Relaxed structures from a DFT study of these cases:
- trimethylaluminium adsorbed on a full inhibitor layer of butanethiol (bound by BuSH → C4H9* + S* + ½ H2; 2.7 per nm²) on bare W(110)
- the reaction AlMe3 → AlMe2* + Me* (AlMe3 = trimethylaluminium) at a full inhibitor layer of butanethiol (bound by BuSH → C4H9* + S* + ½ H2; 2.7 per nm²) on bare W(110)
- the reaction [S]* + AlMe3 → Me* + [S]AlMe2* (AlMe3 = trimethylaluminium) at a full inhibitor layer of butanethiol (bound by BuSH → C4H9* + S* + ½ H2; 2.7 per nm²) on bare W(110)
- the reaction AlMe3 → C3H8Al* + H* (by C-H scission; AlMe3 = trimethylaluminium) at a full inhibitor layer of butanethiol (bound by BuSH → C4H9* + S* + ½ H2; 2.7 per nm²) on bare W(110)
- trimethylaluminium adsorbed on a full inhibitor layer of butanethiol (bound by BuSH → C4H9* + S* + ½ H2; 2.7 per nm²), less one molecule per cell, on bare W(110)
- the reaction AlMe3 → AlMe2* + Me* (AlMe3 = trimethylaluminium) at a full inhibitor layer of butanethiol (bound by BuSH → C4H9* + S* + ½ H2; 2.7 per nm²), less one molecule per cell, on bare W(110)

They can include metastable forms and reference structures, such as a clean host or a free molecule. Learned potentials proposed many of the starting structures, and made any amorphous part.

A slab (AlC19H45S4W84), relaxed in r2SCAN+rVV10 with the first 42 atoms held:
153
Lattice="12.9382 0 0 -5.9863 11.47 0 0 0 25" pbc="T T F"
W 3.862 0.273 6
W 11.586 0.819 6
W 6.373 1.365 6
W 1.159 1.912 6
W 8.883 2.458 6
W 3.669 3.004 6
W -1.545 3.55 6
W 6.179 4.096 6
W 0.965 4.643 6
W 8.69 5.189 6
W 3.476 5.735 6
W -1.738 6.281 6
W 5.986 6.827 6
W 0.772 7.374 6
W 8.497 7.92 6
W 3.283 8.466 6
W -1.931 9.012 6
W 5.793 9.558 6
W 0.579 10.104 6
W -4.635 10.651 6
W 3.09 11.197 6
W 0 0 8.235
W 7.724 0.546 8.235
W 2.51 1.092 8.235
W 10.235 1.639 8.235
W 5.021 2.185 8.235
W -0.193 2.731 8.235
W 7.531 3.277 8.235
W 2.317 3.823 8.235
W 10.042 4.37 8.235
W 4.828 4.916 8.235
W -0.386 5.462 8.235
W 7.338 6.008 8.235
W 2.124 6.554 8.235
W -3.09 7.101 8.235
W 4.635 7.647 8.235
W -0.579 8.193 8.235
W 7.145 8.739 8.235
W 1.931 9.285 8.235
W -3.283 9.832 8.235
W 4.441 10.378 8.235
W -0.772 10.924 8.235
W -1.548 3.555 10.411
W 0.583 10.11 10.438
W 3.877 0.262 10.459
W 11.591 0.825 10.48
W 6.371 1.362 10.467
W 1.158 1.896 10.468
W 8.884 2.456 10.479
W 3.668 2.99 10.492
W 6.184 4.109 10.494
W 0.981 4.635 10.466
W 8.7 5.196 10.475
W 3.468 5.747 10.502
W -1.742 6.285 10.49
W 5.969 6.828 10.461
W 0.775 7.367 10.483
W 8.483 7.917 10.479
W 3.273 8.472 10.46
W -1.94 9.006 10.485
W 5.793 9.566 10.476
W -4.63 10.666 10.504
W 3.095 11.204 10.474
W 7.792 0.516 12.642
W -0.227 2.789 12.59
W 7.537 3.227 12.633
W 10.037 4.325 12.625
W 4.756 4.855 12.639
W -0.418 5.454 12.648
W 7.151 8.739 12.615
W 1.914 9.237 12.599
W 4.486 10.435 12.638
W -0.768 10.921 12.612
W 0.076 0.023 12.744
W 2.628 1.085 12.656
W 10.269 1.636 12.692
W 5.076 2.189 12.725
W 2.316 3.832 12.653
W 7.329 6.052 12.721
W 2.108 6.554 12.71
W -3.108 7.118 12.695
W 4.638 7.711 12.723
W -0.585 8.263 12.655
W -3.332 9.797 12.733
C 9.467 0.349 14.373
C 4.456 0.856 14.414
S 1.053 1.862 14.359
S 8.451 4.627 14.432
S 5.591 6.217 14.416
S -1.409 6.817 14.402
C 2.83 7.95 14.371
C -5.048 9.883 14.422
H 2.291 8.922 14.624
H -1.12 11.288 14.64
H 8.374 0.242 14.666
H 3.402 0.77 14.748
H 10.758 2.149 14.678
H 1.669 6.06 14.694
H 3.877 8.186 14.7
H -2.787 9.88 14.689
H 3.913 10.805 14.655
H 7.248 10.768 14.71
H 5.475 2.808 14.772
H 7.273 9.025 14.793
C 10.114 1.405 15.265
C 5.183 1.849 15.32
C 2.289 6.845 15.264
C -3.778 9.968 15.264
H 6.148 1.409 15.572
H 9.344 2.042 15.7
H 2.863 3.485 15.655
H 3.123 6.263 15.661
H -3.717 10.968 15.703
H 11.76 0.169 15.838
H -3.72 7.921 15.926
H 0.559 7.913 15.934
H 4.259 4.395 16.235
C 11.028 0.816 16.334
C 1.378 7.342 16.38
C -3.665 8.921 16.366
C 3.604 3.549 16.457
H -1.505 8.962 16.514
C 4.421 2.275 16.586
H -0.617 2.542 16.561
H -1.98 4.639 16.629
H 0.334 5.459 16.611
H 7.446 2.247 16.842
H 3.781 1.442 16.898
H 7.082 6.968 16.866
H 10.416 0.163 16.968
Al 8.399 4.707 17.041
H 1.957 8.041 16.995
H -4.534 9.027 17.024
H -2.456 6.259 17.09
C 11.735 1.861 17.182
C 0.84 6.204 17.231
C -2.378 9.093 17.159
C -2.652 5.203 17.282
H 5.158 2.413 17.381
H 3.071 3.76 17.386
H 6.014 5.688 17.431
C 7.04 6.064 17.478
C 7.924 2.864 17.605
H -2.322 10.091 17.604
H 11.022 2.462 17.747
H 1.648 5.705 17.771
H -0.522 1.387 17.891
H 8.786 2.301 17.974
H 0.113 6.562 17.96
H -2.31 8.363 17.966
H -2.338 4.997 18.313
H 7.215 2.934 18.439
H 7.22 6.373 18.518

A slab (AlC19H45S4W84), relaxed in r2SCAN+rVV10 with the first 42 atoms held:
153
Lattice="12.9382 0 0 -5.9863 11.47 0 0 0 25" pbc="T T F"
W 3.862 0.273 6
W 11.586 0.819 6
W 6.373 1.365 6
W 1.159 1.912 6
W 8.883 2.458 6
W 3.669 3.004 6
W -1.545 3.55 6
W 6.179 4.096 6
W 0.965 4.643 6
W 8.69 5.189 6
W 3.476 5.735 6
W -1.738 6.281 6
W 5.986 6.827 6
W 0.772 7.374 6
W 8.497 7.92 6
W 3.283 8.466 6
W -1.931 9.012 6
W 5.793 9.558 6
W 0.579 10.104 6
W -4.635 10.651 6
W 3.09 11.197 6
W 0 0 8.235
W 7.724 0.546 8.235
W 2.51 1.092 8.235
W 10.235 1.639 8.235
W 5.021 2.185 8.235
W -0.193 2.731 8.235
W 7.531 3.277 8.235
W 2.317 3.823 8.235
W 10.042 4.37 8.235
W 4.828 4.916 8.235
W -0.386 5.462 8.235
W 7.338 6.008 8.235
W 2.124 6.554 8.235
W -3.09 7.101 8.235
W 4.635 7.647 8.235
W -0.579 8.193 8.235
W 7.145 8.739 8.235
W 1.931 9.285 8.235
W -3.283 9.832 8.235
W 4.441 10.378 8.235
W -0.772 10.924 8.235
W -1.533 3.536 10.407
W 0.575 10.115 10.447
W 3.874 0.268 10.473
W 11.588 0.819 10.468
W 6.374 1.364 10.476
W 1.164 1.904 10.475
W 8.883 2.452 10.48
W 3.67 2.984 10.492
W 6.186 4.105 10.494
W 0.975 4.637 10.461
W 8.702 5.195 10.463
W 3.471 5.754 10.496
W -1.745 6.283 10.498
W 5.968 6.833 10.456
W 0.768 7.369 10.484
W 8.486 7.915 10.483
W 3.266 8.473 10.461
W -1.947 9.002 10.495
W 5.786 9.554 10.469
W -4.624 10.659 10.495
W 3.088 11.205 10.474
W -0.192 2.742 12.615
W 7.559 3.256 12.64
W 2.338 3.868 12.649
W 10.072 4.291 12.587
W 4.762 4.861 12.639
W -0.427 5.455 12.644
W 7.13 8.751 12.628
W 1.907 9.252 12.605
W 4.462 10.408 12.628
W -0.776 10.929 12.623
W 7.798 0.524 12.656
W 2.583 1.086 12.699
W 10.292 1.613 12.7
W 5.087 2.2 12.731
W 7.286 6.073 12.687
W 2.092 6.559 12.705
W -3.143 7.074 12.731
W 4.622 7.703 12.746
W -0.596 8.267 12.655
W -3.341 9.786 12.739
W -5.941 11.449 12.664
C 9.569 0.317 14.411
C 4.375 0.891 14.399
S 1.384 2.466 14.41
S 8.577 4.806 14.351
S -1.396 6.841 14.406
C 2.795 7.935 14.381
C -5.084 9.974 14.409
S 5.601 6.194 14.46
H 10.752 2.219 14.588
H 5.529 2.819 14.587
H 1.612 6.04 14.636
H 2.261 8.908 14.64
H 8.491 0.273 14.738
H 3.306 0.737 14.691
H 3.839 8.16 14.727
H -2.832 9.825 14.726
H 3.981 10.756 14.67
H -5.674 10.9 14.701
H -1.125 11.379 14.689
H 7.179 9.147 14.763
C 10.326 1.352 15.231
C 4.942 2.031 15.223
C 2.232 6.812 15.236
C -3.831 9.928 15.286
H 11.247 0.906 15.616
H 4.126 2.626 15.637
H 3.051 6.209 15.627
H -3.931 7.839 15.719
H 6.718 1.012 15.835
H -3.714 10.885 15.806
H 8.665 2.524 15.896
H 0.537 7.919 15.944
C 5.931 1.614 16.301
C 9.557 2.066 16.331
H 10.749 3.873 16.293
C -3.848 8.773 16.282
H 0.102 5.461 16.411
C 1.306 7.262 16.36
H 5.707 8.83 16.447
H -1.703 8.728 16.598
H 6.413 2.512 16.702
H 3.685 4.529 16.724
H 8.179 8.855 16.884
C 10.415 3.121 17.014
Al 5.678 6.267 16.993
H -1.173 11.379 17.042
H 9.213 1.316 17.053
C 0.673 6.091 17.097
H 8.331 6.228 17.061
H 1.903 7.868 17.051
H 4.138 8.384 17.105
C 5.213 8.188 17.186
C -2.626 8.749 17.184
H 7.641 4.635 17.32
C 5.253 0.835 17.418
H 11.304 2.673 17.465
C 4.316 4.924 17.525
C 7.491 5.701 17.515
H 1.435 5.467 17.568
H 9.859 3.64 17.795
H -2.635 7.861 17.819
H -2.598 9.626 17.835
H 4.456 1.426 17.878
H -0.01 6.44 17.873
H 4.816 4.065 17.987
H 5.967 0.568 18.198
H 5.521 8.552 18.174
H 3.638 5.334 18.282
H 7.575 5.835 18.603

A slab (C16H36S4W84), relaxed in r2SCAN+rVV10 with the first 42 atoms held:
140
Lattice="12.9382 0 0 -5.9863 11.47 0 0 0 25" pbc="T T F"
W 3.862 0.273 6
W 11.586 0.819 6
W 6.373 1.365 6
W 1.159 1.912 6
W 8.883 2.458 6
W 3.669 3.004 6
W -1.545 3.55 6
W 6.179 4.096 6
W 0.965 4.643 6
W 8.69 5.189 6
W 3.476 5.735 6
W -1.738 6.281 6
W 5.986 6.827 6
W 0.772 7.374 6
W 8.497 7.92 6
W 3.283 8.466 6
W -1.931 9.012 6
W 5.793 9.558 6
W 0.579 10.104 6
W -4.635 10.651 6
W 3.09 11.197 6
W 0 0 8.235
W 7.724 0.546 8.235
W 2.51 1.092 8.235
W 10.235 1.639 8.235
W 5.021 2.185 8.235
W -0.193 2.731 8.235
W 7.531 3.277 8.235
W 2.317 3.823 8.235
W 10.042 4.37 8.235
W 4.828 4.916 8.235
W -0.386 5.462 8.235
W 7.338 6.008 8.235
W 2.124 6.554 8.235
W -3.09 7.101 8.235
W 4.635 7.647 8.235
W -0.579 8.193 8.235
W 7.145 8.739 8.235
W 1.931 9.285 8.235
W -3.283 9.832 8.235
W 4.441 10.378 8.235
W -0.772 10.924 8.235
W -1.536 3.539 10.413
W 0.574 10.113 10.449
W 3.872 0.268 10.473
W 11.587 0.82 10.468
W 6.372 1.363 10.476
W 1.163 1.905 10.474
W 8.884 2.453 10.481
W 3.67 2.983 10.492
W 6.186 4.106 10.493
W 0.977 4.637 10.46
W 8.704 5.194 10.469
W 3.472 5.755 10.495
W -1.743 6.282 10.496
W 5.97 6.832 10.456
W 0.769 7.369 10.483
W 8.484 7.915 10.481
W 3.267 8.474 10.46
W -1.945 9.003 10.494
W 5.786 9.554 10.466
W -4.625 10.659 10.494
W 3.086 11.205 10.473
W -0.19 2.74 12.617
W 7.553 3.243 12.642
W 2.341 3.872 12.645
W 10.06 4.304 12.604
W 4.774 4.872 12.642
W -0.422 5.455 12.642
W 7.132 8.754 12.63
W 1.906 9.247 12.608
W 4.458 10.408 12.622
W -0.78 10.925 12.624
W 7.796 0.524 12.655
W 2.576 1.086 12.701
W 10.294 1.618 12.697
W 5.082 2.201 12.727
W 7.307 6.068 12.689
W 2.097 6.558 12.702
W -3.13 7.092 12.719
W 4.623 7.705 12.727
W -0.595 8.263 12.661
W -3.338 9.788 12.733
W -5.944 11.447 12.662
C 9.573 0.314 14.402
C 4.363 0.891 14.394
S 1.39 2.483 14.414
S 8.524 4.737 14.376
S 5.614 6.229 14.44
S -1.402 6.823 14.414
C 2.809 7.922 14.39
C -5.103 9.964 14.424
H 10.731 2.225 14.604
H 5.517 2.814 14.6
H 8.494 0.263 14.727
H 3.295 0.729 14.689
H 1.636 6.025 14.65
H 3.852 8.153 14.723
H 2.262 8.885 14.65
H -2.853 9.791 14.743
H 3.989 10.752 14.655
H -5.673 10.903 14.708
H -1.133 11.379 14.681
H 7.146 9.154 14.782
C 10.321 1.347 15.235
C 4.93 2.026 15.229
C 2.266 6.787 15.245
C -3.848 9.903 15.301
H 11.247 0.908 15.617
H 4.11 2.617 15.645
H 3.1 6.183 15.61
H -3.972 7.808 15.741
H 6.709 1.007 15.818
H -3.724 10.855 15.827
H 8.634 2.474 15.901
H 0.564 7.859 15.989
C 5.918 1.591 16.301
C 9.53 2.03 16.339
H 10.684 3.861 16.336
C -3.878 8.746 16.298
C 1.363 7.229 16.39
H 0.195 5.409 16.485
H -1.735 8.68 16.606
H 6.396 2.479 16.725
H 8.152 8.846 16.902
H 9.194 1.265 17.05
C 10.355 3.097 17.045
H -1.169 11.323 16.993
H 1.962 7.859 17.059
C 0.782 6.047 17.151
C -2.653 8.716 17.198
C 5.252 0.77 17.396
H 11.245 2.666 17.51
H 1.574 5.435 17.588
H 9.773 3.596 17.822
H -2.663 7.835 17.841
H -2.612 9.601 17.838
H 4.452 1.334 17.882
H 0.127 6.38 17.958
H 5.973 0.482 18.163

A slab (AlC19H45S4W84), relaxed in r2SCAN+rVV10 with the first 42 atoms held:
153
Lattice="12.9382 0 0 -5.9863 11.47 0 0 0 25" pbc="T T F"
W 3.862 0.273 6
W 11.586 0.819 6
W 6.373 1.365 6
W 1.159 1.912 6
W 8.883 2.458 6
W 3.669 3.004 6
W -1.545 3.55 6
W 6.179 4.096 6
W 0.965 4.643 6
W 8.69 5.189 6
W 3.476 5.735 6
W -1.738 6.281 6
W 5.986 6.827 6
W 0.772 7.374 6
W 8.497 7.92 6
W 3.283 8.466 6
W -1.931 9.012 6
W 5.793 9.558 6
W 0.579 10.104 6
W -4.635 10.651 6
W 3.09 11.197 6
W 0 0 8.235
W 7.724 0.546 8.235
W 2.51 1.092 8.235
W 10.235 1.639 8.235
W 5.021 2.185 8.235
W -0.193 2.731 8.235
W 7.531 3.277 8.235
W 2.317 3.823 8.235
W 10.042 4.37 8.235
W 4.828 4.916 8.235
W -0.386 5.462 8.235
W 7.338 6.008 8.235
W 2.124 6.554 8.235
W -3.09 7.101 8.235
W 4.635 7.647 8.235
W -0.579 8.193 8.235
W 7.145 8.739 8.235
W 1.931 9.285 8.235
W -3.283 9.832 8.235
W 4.441 10.378 8.235
W -0.772 10.924 8.235
W -1.525 3.545 10.386
W 8.7 5.193 10.442
W 5.973 6.841 10.426
W 0.584 10.107 10.447
W 3.878 0.267 10.456
W 11.586 0.804 10.498
W 6.381 1.382 10.488
W 1.171 1.912 10.458
W 8.885 2.456 10.479
W 3.671 2.979 10.485
W 6.184 4.104 10.484
W 0.979 4.635 10.474
W 3.461 5.731 10.494
W -1.736 6.29 10.494
W 0.779 7.382 10.49
W 8.483 7.914 10.483
W 3.265 8.49 10.476
W -1.939 9.002 10.472
W 5.781 9.553 10.48
W -4.636 10.647 10.49
W 3.085 11.192 10.498
W 0.031 0.011 12.632
W 7.745 0.542 12.625
W -0.246 2.801 12.586
W 10.096 4.328 12.55
W 4.813 4.878 12.617
W 7.31 6.054 12.636
W 4.681 7.646 12.623
W -3.329 9.794 12.646
W -0.813 10.942 12.605
W 2.572 1.108 12.667
W 10.219 1.644 12.658
W 5.03 2.209 12.722
W 7.579 3.3 12.699
W -0.428 5.458 12.661
W 2.143 6.532 12.676
W -3.109 7.045 12.746
W -0.574 8.283 12.654
W 7.208 8.767 12.718
W 1.91 9.291 12.738
W 2.295 3.888 12.764
W 4.497 10.347 12.791
S 8.76 5.148 14.346
C 4.28 0.884 14.421
S 0.874 1.655 14.358
C 8.475 1.808 14.411
S 5.658 6.333 14.407
S -1.293 6.921 14.439
C -4.726 9.595 14.62
H -3.613 9.901 14.636
H 3.228 0.653 14.708
H 7.756 2.629 14.71
H 5.409 2.787 14.726
C 2.303 5.093 14.698
H 2.174 6.239 14.675
H 5.29 11.215 14.67
H -1.179 11.391 14.698
H 7.928 0.888 14.76
H 0.72 9.966 14.837
Al 3.521 8.718 14.882
H 10.609 1.515 14.957
H -5.186 10.528 14.968
H 3.298 5.045 15.156
C 1.577 9.404 15.207
C 4.784 10.356 15.157
C 4.762 2.033 15.297
C 9.693 2.025 15.325
H 9.947 3.085 15.332
H 0.28 4.509 15.26
H 8.633 7.652 15.484
H 3.893 2.632 15.582
H 5.593 9.811 15.641
C 1.26 4.642 15.735
H 1.171 8.54 15.737
C 8.136 8.581 15.772
H 2.039 10.075 15.948
H 4.146 10.802 15.922
H 7.09 8.317 15.963
H 1.542 3.649 16.102
H 6.433 1.052 16.247
C 5.563 1.652 16.534
H 0.877 6.588 16.566
H 3.691 6.763 16.616
C 3.838 7.843 16.63
H 6.622 3.542 16.714
H 9.022 0.596 16.822
C 9.462 1.598 16.778
C 1.092 5.576 16.929
H -3.118 9.351 16.862
H 4.865 8.012 16.966
H -4.863 11.177 16.997
C -4.168 9.106 17.064
H 4.935 1.003 17.155
H 11.49 0.963 17.197
H 8.712 2.275 17.201
C 5.987 2.887 17.318
H -0.984 5.098 17.301
H 3.168 8.255 17.393
H 2.029 5.644 17.49
C 10.745 1.658 17.592
H 11.177 2.66 17.557
H 5.114 3.473 17.616
C -4.88 10.313 17.666
C -0.035 5.116 17.843
H -4.157 8.291 17.795
H 7.011 10.08 17.878
H 6.537 2.62 18.221
H 0.156 4.108 18.221
H 10.565 1.404 18.638
H -4.412 10.618 18.604
H -0.153 5.779 18.703

A slab (AlC19H45S4W84), relaxed in r2SCAN+rVV10 with the first 42 atoms held:
153
Lattice="12.9382 0 0 -5.9863 11.47 0 0 0 25" pbc="T T F"
W 3.862 0.273 6
W 11.586 0.819 6
W 6.373 1.365 6
W 1.159 1.912 6
W 8.883 2.458 6
W 3.669 3.004 6
W -1.545 3.55 6
W 6.179 4.096 6
W 0.965 4.643 6
W 8.69 5.189 6
W 3.476 5.735 6
W -1.738 6.281 6
W 5.986 6.827 6
W 0.772 7.374 6
W 8.497 7.92 6
W 3.283 8.466 6
W -1.931 9.012 6
W 5.793 9.558 6
W 0.579 10.104 6
W -4.635 10.651 6
W 3.09 11.197 6
W 0 0 8.235
W 7.724 0.546 8.235
W 2.51 1.092 8.235
W 10.235 1.639 8.235
W 5.021 2.185 8.235
W -0.193 2.731 8.235
W 7.531 3.277 8.235
W 2.317 3.823 8.235
W 10.042 4.37 8.235
W 4.828 4.916 8.235
W -0.386 5.462 8.235
W 7.338 6.008 8.235
W 2.124 6.554 8.235
W -3.09 7.101 8.235
W 4.635 7.647 8.235
W -0.579 8.193 8.235
W 7.145 8.739 8.235
W 1.931 9.285 8.235
W -3.283 9.832 8.235
W 4.441 10.378 8.235
W -0.772 10.924 8.235
W -1.538 3.547 10.384
W 8.692 5.201 10.449
W 5.971 6.84 10.441
W 0.592 10.099 10.442
W 3.879 0.257 10.45
W 11.586 0.818 10.496
W 6.378 1.377 10.481
W 1.167 1.904 10.468
W 8.875 2.46 10.472
W 3.664 2.97 10.486
W 6.179 4.105 10.485
W 0.978 4.628 10.473
W 3.461 5.722 10.503
W -1.74 6.293 10.488
W 0.784 7.373 10.488
W 8.488 7.921 10.495
W 3.27 8.478 10.472
W -1.933 9.003 10.474
W 5.79 9.575 10.495
W -4.62 10.656 10.489
W 3.088 11.194 10.486
W 7.736 0.525 12.609
W -0.277 2.803 12.583
W 10.072 4.334 12.556
W 4.801 4.848 12.623
W -0.428 5.453 12.642
W -0.568 8.272 12.631
W -0.808 10.926 12.6
W 12.894 0.042 12.724
W 2.559 1.039 12.658
W 10.188 1.674 12.66
W 5.022 2.185 12.705
W 7.561 3.293 12.692
W 7.291 6.033 12.676
W 2.154 6.521 12.691
W 4.697 7.633 12.66
W 7.22 8.738 12.655
W 1.918 9.303 12.732
W -3.331 9.793 12.702
W 4.481 10.331 12.717
W 2.274 3.861 12.786
W -3.106 7.033 12.759
S 1.042 1.893 14.34
C 4.28 0.842 14.404
C 8.435 1.794 14.372
S 8.794 5.198 14.374
S 5.607 6.249 14.442
S -1.246 6.882 14.412
C 5.818 10.958 14.613
H 3.235 0.592 14.702
H 7.871 0.879 14.716
H 7.708 2.622 14.66
H 5.419 2.727 14.744
C 2.289 5.055 14.723
H 2.22 6.218 14.668
C -4.344 9.371 14.704
H 4.709 10.65 14.683
H -1.169 11.344 14.664
H 10.642 1.845 14.78
Al 3.37 8.562 14.787
H 7.611 8.827 14.794
H 0.528 9.639 14.854
H -4.595 10.394 15.013
H 11.797 0.4 15.207
H 3.285 4.987 15.179
C 1.509 9.369 15.244
H 6.283 10.175 15.209
C 4.777 1.968 15.305
C 9.645 1.994 15.291
H 0.258 4.542 15.328
H 3.917 2.565 15.62
H 9.689 3.049 15.574
H -2.398 9.036 15.591
C 1.241 4.698 15.787
H -3.497 7.693 15.795
C -3.444 8.785 15.803
H 1.859 10.219 15.839
H 1.312 8.531 15.923
H 6.401 0.863 16.188
H 1.518 3.732 16.224
H 9.691 0.076 16.293
C 5.593 1.526 16.514
H 0.842 6.687 16.481
C 9.628 1.136 16.553
H 5.171 8.28 16.621
C 4.085 8.372 16.605
H 6.82 3.314 16.679
C 1.093 5.712 16.914
H 8.655 1.279 17.037
H 11.726 1.423 17.057
H 3.684 7.463 17.065
H 6.987 9.459 17.093
H 4.943 0.917 17.152
H 3.796 9.209 17.249
C -3.787 9.304 17.201
H -3.668 10.395 17.218
C 6.145 2.711 17.294
H -0.963 5.235 17.38
H 2.049 5.834 17.435
C 10.74 1.518 17.52
H 5.338 3.369 17.624
H 7.572 7.862 17.557
C 7.752 8.935 17.669
H 10.631 2.556 17.844
C 0 5.307 17.894
H -3.045 8.902 17.9
H 6.695 2.387 18.179
H 0.213 4.331 18.338
H 10.727 0.882 18.406
H -0.105 6.029 18.705
H 7.597 9.194 18.718

A slab (AlC19H45S4W84), relaxed in r2SCAN+rVV10 with the first 42 atoms held:
153
Lattice="12.9382 0 0 -5.9863 11.47 0 0 0 25" pbc="T T F"
W 3.862 0.273 6
W 11.586 0.819 6
W 6.373 1.365 6
W 1.159 1.912 6
W 8.883 2.458 6
W 3.669 3.004 6
W -1.545 3.55 6
W 6.179 4.096 6
W 0.965 4.643 6
W 8.69 5.189 6
W 3.476 5.735 6
W -1.738 6.281 6
W 5.986 6.827 6
W 0.772 7.374 6
W 8.497 7.92 6
W 3.283 8.466 6
W -1.931 9.012 6
W 5.793 9.558 6
W 0.579 10.104 6
W -4.635 10.651 6
W 3.09 11.197 6
W 0 0 8.235
W 7.724 0.546 8.235
W 2.51 1.092 8.235
W 10.235 1.639 8.235
W 5.021 2.185 8.235
W -0.193 2.731 8.235
W 7.531 3.277 8.235
W 2.317 3.823 8.235
W 10.042 4.37 8.235
W 4.828 4.916 8.235
W -0.386 5.462 8.235
W 7.338 6.008 8.235
W 2.124 6.554 8.235
W -3.09 7.101 8.235
W 4.635 7.647 8.235
W -0.579 8.193 8.235
W 7.145 8.739 8.235
W 1.931 9.285 8.235
W -3.283 9.832 8.235
W 4.441 10.378 8.235
W -0.772 10.924 8.235
W 3.881 0.249 10.441
W -1.529 3.538 10.397
W 8.698 5.197 10.445
W 0.577 10.115 10.438
W 11.589 0.818 10.477
W 6.376 1.355 10.461
W 1.166 1.9 10.465
W 8.873 2.458 10.474
W 3.681 3.007 10.499
W 6.184 4.112 10.508
W 0.979 4.639 10.467
W 3.47 5.736 10.532
W -1.743 6.284 10.493
W 5.959 6.834 10.461
W 0.771 7.368 10.484
W 8.489 7.914 10.485
W 3.268 8.471 10.462
W -1.939 9.009 10.503
W 5.787 9.568 10.474
W -4.635 10.648 10.49
W 3.091 11.203 10.478
W 7.772 0.546 12.627
W 2.569 1.035 12.573
W 5.036 2.21 12.636
W -0.231 2.777 12.593
W 10.073 4.28 12.556
W -0.563 8.279 12.632
W 7.146 8.763 12.597
W 1.917 9.264 12.606
W 4.467 10.43 12.648
W 0.058 0.029 12.731
W 10.253 1.633 12.703
W 7.551 3.305 12.652
W 2.318 3.75 12.714
W -0.416 5.432 12.652
W 7.284 6.062 12.678
W 2.073 6.593 12.72
W -3.128 7.034 12.731
W 4.649 7.742 12.726
W -3.282 9.825 12.75
W 4.831 4.892 12.773
W -0.759 10.947 12.775
H 3.11 5.31 13.592
S 8.792 5.13 14.338
C 9.438 0.373 14.402
S 1.158 1.885 14.351
C 4.188 3.477 14.406
S -1.331 6.892 14.395
C 2.743 7.952 14.445
C -5.06 9.908 14.398
S 5.759 6.451 14.549
H 10.631 2.263 14.617
H 8.348 0.263 14.677
H 4.576 2.458 14.683
H 1.407 6.183 14.692
H 2.2 8.925 14.664
H 7.186 9.081 14.714
H 7.284 10.815 14.716
H 3.899 10.85 14.711
H 3.165 3.489 14.844
H 3.763 8.164 14.819
H -2.838 9.636 14.786
C 5.355 0.059 14.957
H 5.886 1.005 15.124
H 4.316 0.268 15.249
C 10.049 1.487 15.243
C 2.13 6.836 15.285
C -3.832 9.831 15.313
H 7.262 2.845 15.504
H 2.917 6.156 15.609
H 9.254 2.101 15.673
H 11.834 0.464 15.833
Al 5.245 4.477 15.842
H 8.759 7.772 15.803
H 0.985 10.32 15.751
H -3.673 10.798 15.799
H -0.592 9.584 15.885
C -0.068 10.541 15.974
H 0.554 7.999 16.151
C 11.039 1.048 16.31
C 6.83 3.422 16.33
C -4.011 8.711 16.342
H -0.805 2.914 16.362
C 1.315 7.297 16.489
H 0.02 5.564 16.577
H 7.63 4.017 16.778
H -1.953 8.235 16.815
H 8.001 8.928 16.888
H 10.522 0.375 17.003
C 11.627 2.238 17.054
H 6.496 2.7 17.086
C 0.668 6.143 17.24
H 1.988 7.855 17.15
C -2.863 8.555 17.323
C 4.259 5.081 17.439
C -0.172 11.061 17.408
H 6.365 0.535 17.477
H 3.959 6.131 17.476
H 10.843 2.805 17.562
H 3.361 4.48 17.611
H -1.219 11.311 17.617
H 1.417 5.471 17.658
H -0.584 1.919 17.802
H -2.654 9.492 17.843
H 0.054 6.514 18.063
H -3.103 7.8 18.073
H 4.916 4.911 18.299
H 1.412 9.883 18.306
H -0.179 9.135 18.416
C 0.35 10.09 18.458
H 0.232 10.492 19.466
